Relaxed surfaces of HfGeO4 (I41/a)

Miller indices refer to the conventional cell with roughly a = 4.9 Å, c = 10.5 Å. A slab's termination, or an adsorbate's site, needn't be the most stable one. Unless it was free, the lattice is the bulk crystal's, which may come from another functional.

A (001) slab with H2O added as an adsorbate (8 Ge, 2 H, 8 Hf and 33 O atoms), relaxed in r2SCAN with the first 16 atoms held:
51
Lattice="4.8542 4.8542 0 -4.8542 4.8542 0 0 0 24.6102" pbc="T T F"
O 1.044 2.459 6.222
O -1.056 4.83 6.222
O 3.798 4.83 6.222
O 1.044 7.313 6.222
Ge -0.006 1.217 6.934
Ge -0.006 6.071 6.934
Hf -2.433 3.644 7.188
Hf 2.421 3.645 7.188
O -1.245 2.103 7.885
O -3.621 5.186 7.885
O 1.233 5.185 7.885
O -1.246 6.957 7.885
O 1.327 2.803 8.923
O -1.34 4.486 8.923
O 3.515 4.486 8.923
O 1.327 7.657 8.923
Ge -0.008 3.64 9.728
Hf -2.429 6.081 9.728
Hf 2.411 6.062 9.746
Ge -0.008 8.495 9.726
O -0.863 2.344 10.588
O 0.823 4.949 10.588
O -4.017 4.957 10.568
O -0.84 7.174 10.566
O 1.57 2.358 11.482
O 3.249 4.951 11.543
O 1.572 7.168 11.533
O -1.598 4.962 11.573
Hf 0.027 1.217 12.355
Ge -2.446 3.634 12.367
Ge 2.395 3.639 12.39
Hf -0.022 6.073 12.396
O -1.152 2.781 13.23
O -3.786 4.451 13.159
O 1.079 4.485 13.242
O -1.121 7.644 13.171
O 1.173 2.066 14.068
O 3.665 5.2 14.192
O 1.122 6.903 14.189
O -1.239 5.191 14.476
Hf 0.007 8.511 14.895
Hf -0.058 3.556 14.953
Ge 2.462 6.16 15.039
Ge -2.571 6.204 15.343
O -1.521 2.496 15.922
O -3.573 4.812 15.918
O -1.344 7.435 15.885
O 1.466 4.961 15.975
O 1.043 2.541 16.535
H 1.947 4.34 16.553
H 0.47 1.945 17.027

A (001) slab with NH3 added as an adsorbate (8 Ge, 3 H, 8 Hf, 1 N and 32 O atoms), relaxed in r2SCAN with the first 16 atoms held:
52
Lattice="4.8542 4.8542 0 -4.8542 4.8542 0 0 0 24.6102" pbc="T T F"
O 1.044 2.459 6.222
O -1.056 4.83 6.222
O 3.798 4.83 6.222
O 1.044 7.313 6.222
Ge -0.006 1.217 6.934
Ge -0.006 6.071 6.934
Hf -2.433 3.644 7.188
Hf 2.421 3.645 7.188
O -1.245 2.103 7.885
O -3.621 5.186 7.885
O 1.233 5.185 7.885
O -1.246 6.957 7.885
O 1.327 2.803 8.923
O -1.34 4.486 8.923
O 3.515 4.486 8.923
O 1.327 7.657 8.923
Ge -0.004 3.651 9.729
Hf -2.432 6.061 9.735
Hf 2.422 6.081 9.74
Ge -0.006 8.498 9.724
O -0.836 2.333 10.573
O 0.853 4.94 10.597
O -4.029 4.97 10.554
O -0.85 7.187 10.574
O -1.568 4.936 11.498
O 3.259 4.967 11.518
O 1.604 7.202 11.542
O 1.581 2.315 11.59
Hf -0.024 1.201 12.35
Ge 2.44 3.642 12.363
Ge -2.388 3.65 12.407
Hf -0.024 6.069 12.387
O -1.036 2.826 13.234
O -3.707 4.559 13.159
O -1.068 7.705 13.154
O 1.177 4.49 13.262
O -1.113 5.259 14.145
O 1.211 6.972 14.126
O 3.777 5.294 14.19
O 1.291 2.117 14.78
Hf 0.039 8.534 14.876
Hf 0.114 3.737 15.031
Ge 2.411 6.031 15.008
Ge -2.159 5.96 15.498
O -1.589 2.475 15.947
O -3.383 4.582 15.915
O 1.56 4.865 15.929
O -1.177 7.446 15.944
H -2.259 3.178 16.162
N -0.968 4.922 16.728
H -0.295 5.546 17.159
H -1.495 4.478 17.472

A (001) slab with NH3 added as an adsorbate (8 Ge, 3 H, 8 Hf, 1 N and 32 O atoms), relaxed in r2SCAN with the first 16 atoms held:
52
Lattice="4.8542 4.8542 0 -4.8542 4.8542 0 0 0 24.6102" pbc="T T F"
O 1.044 2.459 6.222
O -1.056 4.83 6.222
O 3.798 4.83 6.222
O 1.044 7.313 6.222
Ge -0.006 1.217 6.934
Ge -0.006 6.071 6.934
Hf -2.433 3.644 7.188
Hf 2.421 3.645 7.188
O -1.245 2.103 7.885
O -3.621 5.186 7.885
O 1.233 5.185 7.885
O -1.246 6.957 7.885
O 1.327 2.803 8.923
O -1.34 4.486 8.923
O 3.515 4.486 8.923
O 1.327 7.657 8.923
Ge -0.006 3.644 9.728
Hf -2.432 6.073 9.736
Hf 2.421 6.071 9.738
Ge -0.006 8.499 9.725
O -0.847 2.335 10.579
O -4.022 4.962 10.568
O 0.834 4.955 10.575
O -0.845 7.184 10.57
O 1.579 2.333 11.538
O -1.588 4.956 11.543
O 3.257 4.957 11.542
O 1.581 7.184 11.527
Hf 0.002 1.212 12.376
Ge -2.432 3.64 12.377
Ge 2.421 3.64 12.389
Hf -0.009 6.074 12.373
O -1.102 2.807 13.197
O -3.769 4.479 13.159
O 1.078 4.476 13.194
O -1.099 7.646 13.174
O 3.671 5.175 14.215
O 1.218 6.927 14.187
O 1.18 2.099 14.257
O -1.24 5.203 14.315
Hf -0.042 3.67 14.897
Hf 0.032 8.474 14.884
Ge 2.435 6.05 15.161
Ge -2.498 6.13 15.348
O -1.359 2.411 15.924
O -3.447 4.688 15.885
O 1.393 4.814 15.913
O -1.231 7.299 15.906
H 0.373 1.973 17.221
N 1.382 2.115 17.181
H 1.628 3.095 17.303
H -3.05 6.429 17.925

A (001) slab (8 Ge, 8 Hf and 32 O atoms), relaxed in r2SCAN with the first 16 atoms held:
48
Lattice="4.8542 4.8542 0 -4.8542 4.8542 0 0 0 24.6102" pbc="T T F"
O 1.044 2.459 6.222
O -1.056 4.83 6.222
O 3.798 4.83 6.222
O 1.044 7.313 6.222
Ge -0.006 1.217 6.934
Ge -0.006 6.071 6.934
Hf -2.433 3.644 7.188
Hf 2.421 3.645 7.188
O -1.245 2.103 7.885
O -3.621 5.186 7.885
O 1.233 5.185 7.885
O -1.246 6.957 7.885
O 1.327 2.803 8.923
O -1.34 4.486 8.923
O 3.515 4.486 8.923
O 1.327 7.657 8.923
Ge -0.006 3.645 9.726
Hf -2.433 6.072 9.737
Hf 2.421 6.072 9.737
Ge -0.006 8.499 9.726
O -0.844 2.332 10.573
O -4.022 4.957 10.573
O 0.832 4.958 10.573
O -0.844 7.186 10.573
O 1.584 2.332 11.536
O -1.594 4.956 11.536
O 3.261 4.957 11.536
O 1.584 7.185 11.537
Hf -0.005 1.217 12.373
Ge -2.431 3.643 12.385
Ge 2.423 3.644 12.385
Hf -0.006 6.071 12.373
O -1.095 2.805 13.187
O -3.762 4.489 13.187
O 1.092 4.489 13.187
O -1.095 7.66 13.187
O 1.188 2.108 14.225
O -1.187 5.191 14.223
O 3.667 5.19 14.224
O 1.188 6.962 14.225
Hf 0 3.648 14.922
Hf 0 8.503 14.922
Ge -2.427 6.076 15.175
Ge 2.427 6.076 15.175
O -1.377 2.463 15.888
O -3.476 4.834 15.887
O 1.377 4.835 15.888
O -1.377 7.317 15.888
